Relaxed surfaces of Zr2ZnN (Cmcm)

Miller indices refer to the conventional cell with roughly a = 3.3 Å, b = 17.1 Å, c = 4.5 Å. A slab's termination, or an adsorbate's site, needn't be the most stable one. Unless it was free, the lattice is the bulk crystal's, which may come from another functional.

A (010) slab with H added as an adsorbate (1 H, 4 N, 4 Zn and 8 Zr atoms), relaxed in RPBE with the first 8 atoms held:
17
Lattice="3.2994 4.4972 0 -3.2994 4.4972 0 0 0 22.3026" pbc="T T F"
Zn 0 1.124 6.27
Zn 0 5.622 6.27
Zr -1.65 3.373 7.44
Zr 1.65 3.373 7.44
N 0 3.373 8.99
N 0 7.87 8.99
Zr 0 1.124 9.204
Zr 0 5.622 9.204
Zr -1.65 3.386 10.57
Zr 1.65 3.365 10.596
N -1.65 5.617 10.79
N 1.65 5.627 10.809
Zr -0.019 1.113 12.395
Zr 0.019 5.61 12.395
Zn 1.65 3.299 13.507
Zn -1.65 3.466 13.509
H 1.65 6.05 13.727

A (010) slab with H added as an adsorbate (1 H, 4 N, 4 Zn and 8 Zr atoms), relaxed in RPBE with the first 8 atoms held:
17
Lattice="3.2994 4.4972 0 -3.2994 4.4972 0 0 0 22.3026" pbc="T T F"
Zn 0 1.124 6.27
Zn 0 5.622 6.27
Zr -1.65 3.373 7.44
Zr 1.65 3.373 7.44
N 0 3.373 8.99
N 0 7.87 8.99
Zr 0 1.124 9.204
Zr 0 5.622 9.204
Zr -1.676 3.373 10.592
Zr 1.676 3.373 10.592
N -1.65 5.622 10.811
N 1.65 5.622 10.811
H 0 3.373 11.907
Zr 0 1.241 12.383
Zr 0 5.505 12.383
Zn -1.953 3.373 13.559
Zn 1.953 3.373 13.559

A (010) slab (4 N, 4 Zn and 8 Zr atoms), relaxed in RPBE with the first 8 atoms held:
16
Lattice="3.2994 4.4972 0 -3.2994 4.4972 0 0 0 22.3026" pbc="T T F"
Zn 0 1.124 6.27
Zn 0 5.622 6.27
Zr -1.65 3.373 7.44
Zr 1.65 3.373 7.44
N 0 3.373 8.99
N 0 7.87 8.99
Zr 0 1.124 9.204
Zr 0 5.622 9.204
Zr -1.65 3.372 10.599
Zr 1.65 3.373 10.6
N -1.65 5.621 10.811
N 1.65 5.621 10.812
Zr 0.001 1.124 12.361
Zr -0.001 5.621 12.361
Zn -1.65 3.374 13.534
Zn 1.65 3.371 13.537
